Relaxed structures from a DFT study of these cases:
- MoCl5 adsorbed on a full inhibitor layer of HCOOH (bound by HCOOH → CHO2* + ½ H2; 5.6 per nm²) on bare TiN(100)
- the reaction [CHO2]* + MoCl5 → Cl* + [CHO2]MoCl4* at a full inhibitor layer of HCOOH (bound by HCOOH → CHO2* + ½ H2; 5.6 per nm²) on bare TiN(100)
- the reaction MoCl5 → MoCl4* + Cl* at a full inhibitor layer of HCOOH (bound by HCOOH → CHO2* + ½ H2; 5.6 per nm²) on bare TiN(100)
- MoCl5 adsorbed on a full inhibitor layer of HCOOH (bound by HCOOH → CHO2* + ½ H2; 5.6 per nm²), less one molecule per cell, on bare TiN(100)

They can include metastable forms and reference structures, such as a clean host or a free molecule. Learned potentials proposed many of the starting structures, and made any amorphous part.

A slab (C9H9N80O18Ti80), relaxed in r2SCAN+rVV10 with the first 80 atoms held:
196
Lattice="13.3585 0 0 0 13.3585 0 0 0 25" pbc="T T F"
N 0 0 6
N 6.679 0 6
Ti 4.676 0.668 6
Ti 11.355 0.668 6
N 2.672 1.336 6
N 9.351 1.336 6
Ti 0.668 2.004 6
Ti 7.347 2.004 6
N 5.343 2.672 6
N 12.023 2.672 6
Ti 3.34 3.34 6
Ti 10.019 3.34 6
N 1.336 4.008 6
N 8.015 4.008 6
Ti 6.011 4.676 6
Ti 12.691 4.676 6
N 4.008 5.343 6
N 10.687 5.343 6
Ti 2.004 6.011 6
Ti 8.683 6.011 6
N 0 6.679 6
N 6.679 6.679 6
Ti 4.676 7.347 6
Ti 11.355 7.347 6
N 2.672 8.015 6
N 9.351 8.015 6
Ti 0.668 8.683 6
Ti 7.347 8.683 6
N 5.343 9.351 6
N 12.023 9.351 6
Ti 3.34 10.019 6
Ti 10.019 10.019 6
N 1.336 10.687 6
N 8.015 10.687 6
Ti 6.011 11.355 6
Ti 12.691 11.355 6
N 4.008 12.023 6
N 10.687 12.023 6
Ti 2.004 12.691 6
Ti 8.683 12.691 6
Ti 0 0 8.112
Ti 6.679 0 8.112
N 4.676 0.668 8.112
N 11.355 0.668 8.112
Ti 2.672 1.336 8.112
Ti 9.351 1.336 8.112
N 0.668 2.004 8.112
N 7.347 2.004 8.112
Ti 5.343 2.672 8.112
Ti 12.023 2.672 8.112
N 3.34 3.34 8.112
N 10.019 3.34 8.112
Ti 1.336 4.008 8.112
Ti 8.015 4.008 8.112
N 6.011 4.676 8.112
N 12.691 4.676 8.112
Ti 4.008 5.343 8.112
Ti 10.687 5.343 8.112
N 2.004 6.011 8.112
N 8.683 6.011 8.112
Ti 0 6.679 8.112
Ti 6.679 6.679 8.112
N 4.676 7.347 8.112
N 11.355 7.347 8.112
Ti 2.672 8.015 8.112
Ti 9.351 8.015 8.112
N 0.668 8.683 8.112
N 7.347 8.683 8.112
Ti 5.343 9.351 8.112
Ti 12.023 9.351 8.112
N 3.34 10.019 8.112
N 10.019 10.019 8.112
Ti 1.336 10.687 8.112
Ti 8.015 10.687 8.112
N 6.011 11.355 8.112
N 12.691 11.355 8.112
Ti 4.008 12.023 8.112
Ti 10.687 12.023 8.112
N 2.004 12.691 8.112
N 8.683 12.691 8.112
N 13.356 -0.001 10.228
Ti 4.666 0.671 10.224
Ti 11.329 0.653 10.209
N 2.675 1.339 10.249
N 9.348 1.333 10.248
Ti 0.694 2.019 10.209
Ti 7.357 2.001 10.223
N 12.025 2.673 10.228
Ti 3.349 3.346 10.226
Ti 10.005 3.345 10.213
Ti 6.023 4.671 10.225
Ti 12.7 4.698 10.233
Ti 2.009 6.004 10.23
Ti 8.688 6.017 10.23
Ti 11.359 7.348 10.235
Ti 4.674 7.351 10.228
Ti 0.663 8.682 10.235
Ti 7.348 8.679 10.228
Ti 3.334 10.013 10.23
Ti 10.014 10.027 10.23
Ti 12.682 11.333 10.233
Ti 6 11.359 10.225
Ti 2.017 12.687 10.213
Ti 8.674 12.685 10.226
N 6.673 0.002 10.255
N 5.349 2.669 10.256
N 1.341 4.011 10.254
N 8.017 4.009 10.253
N 4.016 5.344 10.258
N 10.691 5.344 10.26
N 0.005 6.683 10.265
N 6.68 6.678 10.258
N 2.668 8.013 10.261
N 9.354 8.018 10.261
N 12.018 9.347 10.265
N 5.343 9.352 10.258
N 1.332 10.687 10.26
N 8.007 10.686 10.258
N 4.006 12.021 10.253
N 10.683 12.019 10.255
Ti 12.029 2.676 12.202
Ti 13.351 13.357 12.202
N 4.645 0.661 12.294
N 11.382 0.681 12.293
N 0.641 1.991 12.293
N 7.378 2.01 12.294
N 3.372 3.344 12.299
N 10.042 3.311 12.287
N 6.035 4.649 12.291
N 2.025 5.985 12.296
N 8.678 6.031 12.303
N 11.369 7.32 12.303
N 4.666 7.368 12.3
N 0.654 8.711 12.304
N 7.357 8.662 12.299
N 3.344 9.999 12.304
N 9.998 10.046 12.296
N 5.988 11.381 12.292
N 1.98 12.722 12.286
N 8.652 12.685 12.3
Ti 6.664 0.008 12.366
Ti 2.659 1.348 12.358
Ti 9.364 1.321 12.357
Ti 5.36 2.665 12.366
Ti 1.345 3.995 12.367
Ti 8.04 3.998 12.363
N 12.696 4.662 12.371
Ti 4.025 5.339 12.369
Ti 10.693 5.337 12.376
Ti 0.006 6.665 12.384
Ti 6.682 6.674 12.369
Ti 2.669 8.015 12.374
Ti 9.353 8.018 12.373
Ti 5.341 9.354 12.369
Ti 12.017 9.365 12.384
Ti 1.329 10.695 12.375
Ti 7.996 10.694 12.368
N 12.685 11.369 12.37
Ti 3.986 12.03 12.363
Ti 10.678 12.034 12.37
O 6.5 0.317 14.393
O 9.526 1.029 14.402
O 2.501 1.641 14.4
O 5.526 2.351 14.394
O 1.536 3.68 14.407
O 8.34 4.148 14.393
O 10.364 5.142 14.404
O 4.352 5.477 14.393
O 6.359 6.505 14.393
O 0.345 6.831 14.401
O 2.356 7.85 14.396
O 9.667 8.179 14.395
O 11.679 9.197 14.401
O 5.662 9.523 14.392
O 7.669 10.553 14.393
O 1.653 10.895 14.404
O 3.682 11.883 14.393
O 10.496 12.35 14.407
C 6.012 1.333 14.951
C 2.071 2.685 14.958
C 9.342 4.657 14.956
C 5.358 5.987 14.952
C 1.352 7.338 14.957
C 10.672 8.688 14.957
C 6.662 10.043 14.951
C 2.677 11.377 14.956
C 9.972 13.35 14.961
H 6.01 1.331 16.051
H 2.162 2.726 16.053
H 9.327 4.677 16.056
H 5.362 5.978 16.051
H 1.357 7.333 16.056
H 10.67 8.687 16.056
H 6.657 10.054 16.05
H 2.69 11.36 16.056
H 9.906 13.321 16.058

A slab (C9Cl5H9MoN80O18Ti80, net moment 1.2 μB), relaxed in r2SCAN+rVV10 with the first 80 atoms held:
202
Lattice="13.3585 0 0 0 13.3585 0 0 0 27.5" pbc="T T F"
N 0 0 6
N 6.679 0 6
Ti 4.676 0.668 6
Ti 11.355 0.668 6
N 2.672 1.336 6
N 9.351 1.336 6
Ti 0.668 2.004 6
Ti 7.347 2.004 6
N 5.343 2.672 6
N 12.023 2.672 6
Ti 3.34 3.34 6
Ti 10.019 3.34 6
N 1.336 4.008 6
N 8.015 4.008 6
Ti 6.011 4.676 6
Ti 12.691 4.676 6
N 4.008 5.343 6
N 10.687 5.343 6
Ti 2.004 6.011 6
Ti 8.683 6.011 6
N 0 6.679 6
N 6.679 6.679 6
Ti 4.676 7.347 6
Ti 11.355 7.347 6
N 2.672 8.015 6
N 9.351 8.015 6
Ti 0.668 8.683 6
Ti 7.347 8.683 6
N 5.343 9.351 6
N 12.023 9.351 6
Ti 3.34 10.019 6
Ti 10.019 10.019 6
N 1.336 10.687 6
N 8.015 10.687 6
Ti 6.011 11.355 6
Ti 12.691 11.355 6
N 4.008 12.023 6
N 10.687 12.023 6
Ti 2.004 12.691 6
Ti 8.683 12.691 6
Ti 0 0 8.112
Ti 6.679 0 8.112
N 4.676 0.668 8.112
N 11.355 0.668 8.112
Ti 2.672 1.336 8.112
Ti 9.351 1.336 8.112
N 0.668 2.004 8.112
N 7.347 2.004 8.112
Ti 5.343 2.672 8.112
Ti 12.023 2.672 8.112
N 3.34 3.34 8.112
N 10.019 3.34 8.112
Ti 1.336 4.008 8.112
Ti 8.015 4.008 8.112
N 6.011 4.676 8.112
N 12.691 4.676 8.112
Ti 4.008 5.343 8.112
Ti 10.687 5.343 8.112
N 2.004 6.011 8.112
N 8.683 6.011 8.112
Ti 0 6.679 8.112
Ti 6.679 6.679 8.112
N 4.676 7.347 8.112
N 11.355 7.347 8.112
Ti 2.672 8.015 8.112
Ti 9.351 8.015 8.112
N 0.668 8.683 8.112
N 7.347 8.683 8.112
Ti 5.343 9.351 8.112
Ti 12.023 9.351 8.112
N 3.34 10.019 8.112
N 10.019 10.019 8.112
Ti 1.336 10.687 8.112
Ti 8.015 10.687 8.112
N 6.011 11.355 8.112
N 12.691 11.355 8.112
Ti 4.008 12.023 8.112
Ti 10.687 12.023 8.112
N 2.004 12.691 8.112
N 8.683 12.691 8.112
Ti 4.666 0.666 10.209
Ti 11.357 0.665 10.227
N 2.674 1.337 10.25
Ti 0.674 1.998 10.226
Ti 7.357 2.003 10.216
N 12.026 2.674 10.248
Ti 3.335 3.341 10.226
Ti 10.023 3.34 10.221
Ti 6.018 4.672 10.22
Ti 12.703 4.678 10.236
Ti 2.007 6.004 10.23
Ti 8.684 6.017 10.222
Ti 11.36 7.345 10.23
Ti 4.671 7.35 10.223
Ti 0.663 8.685 10.231
Ti 7.348 8.679 10.223
Ti 3.335 10.012 10.224
Ti 10.016 10.027 10.225
Ti 6.006 11.357 10.216
Ti 12.689 11.357 10.237
Ti 1.997 12.694 10.216
Ti 8.679 12.688 10.22
N 6.675 0.002 10.254
N 9.354 1.333 10.254
N 5.347 2.669 10.254
N 1.337 4.004 10.273
N 8.02 4.009 10.252
N 4.012 5.342 10.259
N 10.69 5.344 10.261
N 0.004 6.68 10.264
N 6.677 6.678 10.255
N 2.667 8.011 10.263
N 9.355 8.019 10.258
N 5.343 9.351 10.255
N 12.019 9.353 10.264
N 1.332 10.688 10.265
N 8.009 10.685 10.255
N 4.002 12.017 10.252
N 10.686 12.024 10.261
N 13.355 13.357 10.259
N 4.659 0.65 12.258
N 11.363 0.673 12.277
N 0.656 1.994 12.252
N 7.379 2.01 12.285
Ti 12.013 2.69 12.336
N 10.024 3.325 12.281
N 3.368 3.361 12.283
N 6.032 4.648 12.285
N 12.702 4.687 12.34
N 2.022 5.976 12.293
N 8.666 6.04 12.279
N 11.366 7.326 12.296
N 4.664 7.366 12.293
N 0.655 8.711 12.297
N 7.355 8.662 12.294
N 3.351 9.99 12.29
N 9.998 10.048 12.288
N 5.988 11.379 12.283
N 2 12.704 12.256
N 8.644 12.68 12.279
Ti -0.001 0.017 12.402
Ti 6.665 0.004 12.371
Ti 9.349 1.321 12.378
Ti 5.369 2.675 12.362
Ti 1.342 3.983 12.437
Ti 8.038 4.001 12.37
Ti 4.02 5.339 12.375
Ti 10.682 5.36 12.379
Ti 0.006 6.665 12.389
Ti 6.68 6.675 12.368
Ti 2.672 8.015 12.383
Ti 9.347 8.026 12.375
Ti 5.342 9.349 12.37
Ti 12.016 9.359 12.387
Ti 1.33 10.684 12.391
Ti 7.994 10.693 12.368
N 12.684 11.357 12.358
Ti 3.999 12.014 12.368
Ti 10.677 12.027 12.388
Ti 2.696 1.318 12.467
O 2.759 1.623 14.274
O 6.461 0.31 14.371
O 9.463 0.979 14.366
O 5.548 2.365 14.365
O 1.449 3.516 14.411
O 8.331 4.177 14.377
O 10.274 5.308 14.368
O 4.355 5.478 14.38
O 6.357 6.507 14.381
O 0.339 6.829 14.38
O 2.355 7.824 14.383
O 9.656 8.21 14.38
O 11.678 9.195 14.383
O 5.658 9.527 14.379
O 7.659 10.559 14.377
O 1.695 10.829 14.37
O 3.666 11.904 14.364
O 10.458 12.325 14.376
Cl 0.128 0.134 14.79
Cl 11.877 2.868 14.767
C 5.979 1.329 14.937
C 9.296 4.763 14.941
C 5.36 5.985 14.947
C 10.666 8.705 14.949
C 6.653 10.055 14.943
C 2.658 11.409 14.939
C 9.986 13.345 14.947
C 2.363 2.683 14.989
C 1.351 7.313 14.952
H 3.157 3.177 15.552
H 10.039 0.02 16.041
H 5.93 1.312 16.033
H 9.282 4.798 16.037
H 5.365 5.968 16.044
H 1.359 7.283 16.047
H 10.665 8.708 16.046
H 6.642 10.078 16.041
H 2.615 11.494 16.031
Mo 0.523 2.437 16.053
Cl 0.64 4.438 17.134
Cl 2.07 1.174 17.322
Cl 12.357 1.532 17.634
